Relaxed structures: I-42d ZnCN2(110) on I-42d CuAlS2(101)

1 cell of ZnCN2(110) on 1 of CuAlS2(101), with [001] along [010]; the film is strained by −3.2% and −4.8% in the plane and +5.1% along its normal. The learned potential PET-MAD placed the film on the substrate, for up to three pairs of terminations. DFT then relaxed up to 6 Å on each side of the interface, with the rest of the substrate held and the rest of the film rigid, and the same atoms of each slab alone.

The interface (8 Al, 12 C, 8 Cu, 24 N, 16 S and 12 Zn atoms), relaxed in r2SCAN+rVV10:
80
Lattice="5.2772 0 0 2.6386 5.8518 0 0 0 50.4" pbc="T T F"
S 3.625 3.98 6.765
Cu 5.18 2.683 7.374
Cu 4.951 5.254 8.003
S 1.429 1.525 8.303
Al 2.724 3.387 8.707
S 6.666 5.112 9.421
Al 5.268 1.062 10.002
S 3.947 2.801 10.56
Cu 5.276 4.571 11.163
S 1.284 0.474 11.758
Cu 2.639 2.234 12.347
S 6.597 4.01 12.967
Al 2.639 5.755 13.525
S 3.993 1.663 14.113
Al 5.277 3.424 14.702
S 3.958 5.169 15.26
Cu 2.639 1.093 15.88
S 6.562 2.853 16.469
Cu 2.639 4.614 17.057
S 3.958 0.538 17.677
Al 5.277 2.283 18.235
S 3.993 4.043 18.824
Al 5.276 5.807 19.403
S 1.331 1.705 19.972
Cu 2.667 3.467 20.618
S 6.567 5.234 21.156
Cu 5.318 1.11 21.765
S 4.012 2.895 22.406
Al 5.238 4.735 22.91
S 1.313 0.576 23.594
Al 2.606 2.314 24.064
S 6.79 4.252 24.481
N 3.252 1.869 25.799
C 4.378 1.979 26.295
Zn 6.021 4.113 26.592
N 5.444 2.159 26.829
N 4.43 5.142 27.01
Zn 1.869 1.267 27.142
C 3.354 4.734 27.408
N 2.263 4.376 27.833
N 2.115 1.45 29.134
C 3.213 1.127 29.572
Zn 7.268 4.652 29.777
N 4.287 0.751 29.997
N 5.657 3.665 30.175
Zn 5.916 1.702 30.424
C 4.59 4.075 30.579
N 3.502 4.439 31.008
N 0.819 1.569 32.422
C 1.917 1.907 32.852
Zn 3.282 4.242 32.972
N 2.999 2.296 33.243
N 6.957 5.222 33.39
Zn 4.601 1.316 33.663
C 5.876 4.831 33.784
N 4.778 4.493 34.21
N 4.781 1.483 35.65
C 0.603 1.143 36.075
Zn 4.605 4.657 36.203
N 1.684 0.753 36.469
N 3.002 3.679 36.625
Zn 3.286 1.732 36.892
C 1.922 4.07 37.02
N 6.101 4.408 37.445
N 3.506 1.516 38.845
C 4.584 1.873 39.288
Zn 5.898 4.233 39.437
N 5.65 2.272 39.706
N 4.247 5.157 39.84
Zn 1.98 1.235 40.013
C 3.161 4.834 40.28
N 7.337 4.576 40.742
N 2.252 1.565 41.947
C 3.305 1.252 42.472
Zn 7.359 4.756 42.798
N 4.353 0.885 42.962
Zn 5.947 1.904 42.973
N 5.939 3.7 43.562
C 4.815 4.244 43.611
N 3.769 4.806 43.672

The slab of I-42d CuAlS2(101) alone (8 Al, 8 Cu and 16 S atoms), relaxed in r2SCAN+rVV10:
32
Lattice="5.2772 0 0 2.6386 5.8518 0 0 0 32" pbc="T T F"
S 3.625 3.98 7.06
Cu 5.18 2.683 7.669
Cu 4.951 5.254 8.298
S 1.429 1.525 8.598
Al 2.724 3.387 9.002
S 6.666 5.112 9.716
Al 5.268 1.062 10.297
S 3.947 2.801 10.855
Cu 5.276 4.571 11.459
S 1.284 0.474 12.054
Cu 2.639 2.234 12.642
S 6.597 4.01 13.262
Al 2.639 5.755 13.82
S 3.993 1.663 14.409
Al 5.277 3.424 14.998
S 3.958 5.169 15.555
Cu 2.639 1.093 16.175
S 6.562 2.853 16.764
Cu 2.639 4.614 17.353
S 3.958 0.538 17.973
Al 5.277 2.283 18.53
S 3.993 4.043 19.119
Al 5.293 5.795 19.715
S 1.336 1.694 20.26
Cu 2.639 3.477 20.929
S 6.575 5.258 21.489
Cu 5.402 1.1 22.13
S 4.064 2.91 22.619
Al 5.309 4.724 23.319
Al 2.249 2.497 23.815
S 1.319 0.521 23.989
S 6.619 4.074 24.965

The strained slab of I-42d ZnCN2(110) alone (12 C, 24 N and 12 Zn atoms), relaxed in r2SCAN+rVV10:
48
Lattice="5.2772 0 0 2.6386 5.8518 0 0 0 30.72" pbc="T T F"
N 3.798 1.147 6.598
C 4.849 1.708 6.663
N 5.974 2.256 6.697
Zn 5.991 4.058 7.269
N 4.392 5.067 7.325
Zn 2.116 1.208 7.482
C 3.343 4.7 7.813
N 2.279 4.393 8.328
N 2.066 1.364 9.543
C 3.164 1.105 10.02
Zn 7.276 4.701 10.261
N 4.245 0.78 10.476
N 5.664 3.667 10.569
Zn 5.904 1.7 10.846
C 4.602 4.074 10.997
N 3.524 4.438 11.446
N 0.837 1.549 12.848
C 1.934 1.887 13.278
Zn 3.299 4.222 13.398
N 3.016 2.276 13.669
N 6.975 5.202 13.816
Zn 4.619 1.297 14.088
C 5.894 4.811 14.21
N 4.795 4.473 14.636
N 4.799 1.463 16.076
C 0.62 1.123 16.502
Zn 4.622 4.637 16.629
N 1.701 0.733 16.895
N 3.02 3.66 17.051
Zn 3.303 1.712 17.318
C 1.94 4.05 17.446
N 6.118 4.388 17.871
N 3.523 1.497 19.271
C 4.602 1.854 19.714
Zn 5.916 4.213 19.863
N 5.668 2.253 20.133
N 4.264 5.137 20.266
Zn 1.997 1.216 20.439
C 3.179 4.814 20.706
N 2.077 4.556 21.168
N 2.269 1.545 22.373
C 3.323 1.232 22.898
Zn 7.376 4.736 23.224
N 4.37 0.866 23.388
Zn 5.965 1.885 23.399
N 5.957 3.68 23.988
C 4.833 4.224 24.037
N 3.786 4.786 24.098

The interface (8 Al, 12 C, 8 Cu, 24 N, 16 S and 12 Zn atoms), relaxed in r2SCAN+rVV10:
80
Lattice="5.2772 0 0 2.6386 5.8518 0 0 0 50.4" pbc="T T F"
S 1.328 1.626 6.84
S 6.584 5.178 7.772
Al 2.225 3.203 7.998
Al 5.288 0.973 8.478
S 4.05 2.791 9.181
Cu 5.434 4.574 9.64
S 1.29 0.417 10.294
Cu 2.597 2.208 10.844
S 6.609 4.004 11.521
Al 2.639 5.755 12.068
S 3.993 1.663 12.657
Al 5.277 3.424 13.246
S 3.958 5.169 13.804
Cu 2.639 1.093 14.424
S 6.562 2.853 15.012
Cu 2.639 4.614 15.601
S 3.958 0.538 16.221
Al 5.277 2.283 16.779
S 3.993 4.043 17.367
Al 5.277 5.803 17.956
S 1.319 1.696 18.514
Cu 2.639 3.472 19.134
S 6.571 5.239 19.719
Cu 5.332 1.106 20.339
S 3.997 2.895 20.884
Al 5.272 4.659 21.472
S 1.361 0.551 22.146
Al 2.68 2.337 22.62
S 6.703 4.138 23.142
Cu 0.045 0.064 23.949
S 3.865 1.782 24.416
Cu 5.69 2.934 24.633
N 2.979 5.201 25.854
C 4.056 5.425 26.378
Zn 2.919 1.764 26.482
N 6.505 2.807 26.575
N 5.119 5.731 26.909
Zn 6.795 4.784 27.069
C 5.503 2.412 27.185
N 4.478 2.075 27.742
N 7.031 4.749 29.067
C 2.854 4.482 29.534
Zn 4.306 2.215 29.718
N 3.925 4.15 30.001
N 2.706 1.202 30.098
Zn 5.576 5.089 30.352
C 1.632 1.602 30.496
N 5.816 1.953 30.924
N 5.784 4.95 32.347
C 6.881 5.288 32.777
Zn 5.608 1.771 32.896
N 2.687 5.677 33.167
N 4.006 2.752 33.315
Zn 4.289 4.698 33.587
C 2.925 2.36 33.708
N 1.827 2.022 34.135
N 4.469 4.864 35.575
C 5.568 4.524 36
Zn 1.654 2.187 36.128
N 6.649 4.134 36.394
N 5.328 1.209 36.55
Zn 2.974 5.113 36.817
C 4.249 1.599 36.945
N 3.15 1.937 37.37
N 3.193 4.898 38.77
C 4.272 5.255 39.213
Zn 2.947 1.762 39.361
N 5.338 5.654 39.631
N 1.296 2.686 39.765
Zn 6.944 4.617 39.937
C 5.488 2.363 40.205
N 4.386 2.106 40.666
N 7.217 4.946 41.871
C 2.993 4.633 42.397
Zn 4.408 2.285 42.722
N 4.04 4.266 42.887
Zn 5.635 5.285 42.897
N 2.989 1.229 43.487
C 1.865 1.773 43.535
N 6.095 2.335 43.597

The slab of I-42d CuAlS2(101) alone (8 Al, 8 Cu and 16 S atoms), relaxed in r2SCAN+rVV10:
32
Lattice="5.2772 0 0 2.6386 5.8518 0 0 0 32" pbc="T T F"
S 1.328 1.626 7.065
S 6.584 5.178 7.997
Al 2.225 3.203 8.223
Al 5.288 0.973 8.703
S 4.05 2.791 9.407
Cu 5.434 4.574 9.866
S 1.29 0.417 10.52
Cu 2.597 2.208 11.069
S 6.609 4.004 11.746
Al 2.639 5.755 12.294
S 3.993 1.663 12.883
Al 5.277 3.424 13.471
S 3.958 5.169 14.029
Cu 2.639 1.093 14.649
S 6.562 2.853 15.238
Cu 2.639 4.614 15.827
S 3.958 0.538 16.446
Al 5.277 2.283 17.004
S 3.993 4.043 17.593
Al 5.277 5.803 18.182
S 1.319 1.696 18.739
Cu 2.639 3.472 19.359
S 6.575 5.241 19.94
Cu 5.285 1.148 20.556
S 3.957 2.922 21.153
Al 5.293 4.649 21.699
S 1.411 0.601 22.287
Al 2.742 2.325 22.997
S 6.714 4.174 23.414
Cu 4.995 0.443 23.707
Cu 5.202 3.018 24.386
S 3.637 1.706 24.933
